Relaxed surfaces of Sr3ZnTe4 (P-421c)

Miller indices refer to the conventional cell with roughly a = 8.0 Å, c = 8.1 Å. A slab's termination, or an adsorbate's site, needn't be the most stable one. Unless it was free, the lattice is the bulk crystal's, which may come from another functional.

A (112) slab (24 Sr, 32 Te and 8 Zn atoms), relaxed in r2SCAN with the first 26 atoms held:
64
Lattice="11.3235 0 0 0 14.0672 0 0 0 27.6681" pbc="T T F"
Te 7.894 2.229 11.879
Te 3.43 9.263 11.879
Sr 8.493 5.526 12.08
Sr 2.831 12.56 12.08
Te 3.43 1.751 12.231
Te 7.894 8.785 12.231
Te 0.297 6.512 12.409
Te 11.027 13.546 12.409
Te 5.365 5.548 13.12
Te 5.958 12.582 13.12
Sr 0 2.871 13.25
Zn 5.662 2.871 13.25
Sr 0 9.904 13.25
Zn 5.662 9.904 13.25
Sr 8.493 0.216 14.419
Sr 2.831 7.249 14.419
Te 9.091 4.705 15.238
Te 2.232 11.739 15.238
Sr 2.831 0.968 15.44
Sr 8.493 8.002 15.44
Te 2.232 4.228 15.59
Te 9.091 11.261 15.59
Te 5.958 1.955 15.768
Te 5.365 8.988 15.768
Te 11.027 0.991 16.479
Te 0.297 8.024 16.479
Sr 2.433 2.267 7.799
Sr 8.891 9.3 7.799
Te 2.357 6.797 8.414
Te 8.966 13.831 8.414
Te 5.221 3.448 8.597
Te 6.102 10.482 8.597
Sr 8.477 3.012 8.719
Sr 2.847 10.046 8.719
Te 8.909 6.317 8.832
Te 2.415 13.351 8.832
Zn 11.178 0.295 9.846
Zn 0.146 7.329 9.846
Te 0.197 3.008 9.871
Te 11.126 10.042 9.871
Sr 5.627 0.499 10.047
Sr 5.696 7.533 10.047
Sr 2.898 4.741 10.919
Sr 8.425 11.775 10.919
Zn 0.024 5.263 16.656
Sr 5.692 5.435 16.696
Zn 11.299 12.297 16.656
Sr 5.631 12.468 16.696
Sr 8.535 2.846 17.85
Sr 2.788 9.879 17.85
Te 3.324 0.365 18.739
Te 8 7.399 18.739
Sr 2.934 3.68 18.831
Sr 8.39 10.713 18.831
Te 3.426 6.934 19.109
Te 7.898 13.967 19.109
Zn 5.701 1.332 19.24
Zn 5.622 8.366 19.24
Te 11.117 4.236 19.308
Te 0.206 11.27 19.308
Sr 0.029 0.412 19.544
Sr 11.294 7.446 19.544
Te 6.045 3.83 19.679
Te 5.278 10.864 19.679

A (101) slab (12 Sr, 16 Te and 4 Zn atoms), relaxed in r2SCAN with the first 8 atoms held:
32
Lattice="8.0069 0 0 0 11.5661 0 0 0 26.9561" pbc="T T F"
Te 1.788 3.135 12.604
Te 5.372 8.628 12.907
Sr 4.003 5.565 13.039
Sr 4.003 0.24 13.478
Sr 0 6.023 13.478
Sr 0 0.698 13.917
Te 1.368 9.202 14.049
Te 5.792 3.128 14.352
Te 1.051 3.041 8.048
Sr 0.074 0.033 8.329
Sr 7.989 6.082 8.417
Te 6.192 8.838 8.418
Sr 3.701 2.664 9.981
Te 2.676 11.045 10.258
Zn 4.196 8.798 10.403
Te 2.3 6.822 10.483
Zn 7.992 2.98 10.609
Te 6.184 4.928 10.695
Te 6.464 0.78 10.972
Sr 0.027 9.208 11.127
Sr 4.031 8.621 15.829
Te 2.46 5.483 15.985
Te 2.18 1.335 16.261
Zn 3.989 3.283 16.347
Te 6.304 11.008 16.473
Zn 0.192 9.031 16.553
Te 6.68 6.785 16.699
Sr 7.704 3.599 16.975
Sr 3.986 0.181 18.539
Te 2.188 8.991 18.538
Sr 4.078 6.23 18.627
Te 5.055 3.222 18.908

A (112) slab (24 Sr, 32 Te and 8 Zn atoms), relaxed in r2SCAN with the first 22 atoms held:
64
Lattice="11.3235 0 0 0 14.0672 0 0 0 28.6356" pbc="T T F"
Te 5.365 0.596 12.099
Te 5.958 7.629 12.099
Sr 0 4.952 12.228
Zn 5.662 4.952 12.228
Sr 0 11.986 12.228
Zn 5.662 11.986 12.228
Sr 2.831 2.297 13.397
Sr 8.493 9.331 13.397
Te 2.232 6.787 14.217
Te 9.091 13.82 14.217
Sr 8.493 3.05 14.419
Sr 2.831 10.083 14.419
Te 9.091 6.309 14.569
Te 2.232 13.343 14.569
Te 5.365 4.036 14.747
Te 5.958 11.07 14.747
Te 0.297 3.072 15.458
Te 11.027 10.106 15.458
Zn 0 0.395 15.588
Sr 5.662 0.395 15.588
Zn 0 7.428 15.588
Sr 5.662 7.428 15.588
Sr 2.937 5.576 7.686
Te 6.077 6.161 7.659
Sr 8.387 12.609 7.686
Te 5.246 13.194 7.659
Te 8.878 1.632 7.839
Te 2.445 8.666 7.839
Sr 6.162 3.072 8.859
Te 11.245 5.28 8.868
Sr 5.161 10.106 8.859
Te 0.078 12.314 8.868
Zn 10.663 2.821 9.237
Zn 0.66 9.855 9.237
Sr 8.378 6.767 9.808
Sr 2.946 13.8 9.808
Te 3.542 4.243 10.71
Te 7.781 11.276 10.71
Sr 8.482 0.536 11.035
Sr 2.841 7.569 11.035
Te 0.37 1.544 11.294
Te 8.046 3.9 11.344
Te 10.954 8.577 11.294
Te 3.278 10.934 11.344
Sr 2.796 4.815 16.703
Sr 8.528 11.848 16.703
Te 7.78 2.326 17.496
Te 3.543 9.359 17.496
Te 3.389 1.806 18.091
Te 7.934 8.84 18.091
Zn 5.492 3.247 18.264
Te 0.386 6.46 18.259
Zn 5.832 10.281 18.264
Te 10.937 13.494 18.259
Sr 0.213 2.666 18.704
Sr 8.505 5.47 18.664
Sr 11.11 9.699 18.704
Sr 2.819 12.503 18.664
Te 5.217 5.768 18.754
Te 6.106 12.802 18.754
Sr 8.431 0.674 20.152
Sr 2.892 7.708 20.152
Te 9.578 3.471 21.054
Te 1.745 10.505 21.054

A (001) slab (12 Sr, 16 Te and 4 Zn atoms), relaxed in r2SCAN with the first 12 atoms held:
32
Lattice="8.0069 0 0 0 8.0069 0 0 0 30.8877" pbc="T T F"
Sr 0 4.003 12.723
Zn 0 0 13.357
Sr 4.003 4.003 13.357
Sr 4.003 0 13.992
Te 1.368 1.788 14.841
Te 6.638 6.219 14.841
Te 5.372 2.215 16.046
Te 2.635 5.792 16.046
Sr 0 4.003 16.896
Sr 0 0 17.53
Zn 4.003 4.003 17.53
Sr 4.003 0 18.165
Te 5.575 2.058 7.662
Te 2.432 5.949 7.662
Sr 0 4.003 8.353
Zn 4.003 4.003 8.834
Sr 0 0 9.634
Sr 4.003 0 9.622
Te 2.138 2.607 10.442
Te 5.869 5.4 10.442
Te 6.135 1.412 11.969
Te 1.872 6.595 11.969
Te 2.131 2.592 18.918
Te 5.876 5.415 18.918
Te 6.142 1.396 20.445
Te 1.865 6.611 20.445
Sr 0 4.003 21.265
Sr 4.003 4.003 21.254
Zn 0 0 22.054
Sr 4.003 0 22.534
Te 1.572 1.945 23.225
Te 6.435 6.062 23.225

A (102) slab (18 Sr, 24 Te and 6 Zn atoms), relaxed in r2SCAN with the first 18 atoms held:
48
Lattice="8.0069 0 0 0 18.0584 0 0 0 26.0188" pbc="T T F"
Te 6.219 7.686 10.917
Te 2.215 9.366 11.401
Te 1.368 17.644 11.792
Sr 4.003 2.236 12.084
Zn 4.003 11.266 12.084
Te 1.788 5.259 12.182
Sr 0 2.53 12.647
Sr 0 11.559 12.647
Te 2.635 13.537 12.574
Sr 4.003 7.422 13.372
Te 6.638 14.473 13.445
Sr 4.003 16.451 13.372
Te 5.792 4.693 13.836
Sr 0 7.715 13.935
Zn 0 16.745 13.935
Te 5.372 10.366 14.227
Te 6.219 0.586 14.618
Te 2.215 2.266 15.101
Te 1.685 16.245 7.808
Te 1.614 6.923 8
Te 1.748 12.056 8.139
Sr 3.779 9.643 8.73
Sr 7.924 0.747 8.856
Te 2.717 2.33 9.036
Sr 0.021 9.543 8.977
Zn 3.263 17.882 9.019
Sr 3.739 14.211 9.37
Sr 3.908 5.337 9.605
Te 6.63 3.562 9.806
Zn 0.158 5.815 10.097
Te 5.888 11.869 10.065
Sr 0.032 14.793 10.347
Te 5.415 17.033 10.256
Sr 4.035 13.217 15.672
Te 1.411 10.977 15.763
Zn 4.161 4.137 15.922
Te 1.885 16.142 15.954
Te 2.626 6.39 16.213
Sr 7.911 4.615 16.414
Sr 7.742 13.799 16.649
Sr 4.024 0.409 17.041
Te 6.72 7.622 16.982
Zn 7.266 10.128 17
Sr 3.921 9.204 17.163
Sr 7.782 0.309 17.289
Te 5.751 15.954 17.88
Te 5.617 3.029 18.019
Te 5.688 11.766 18.211
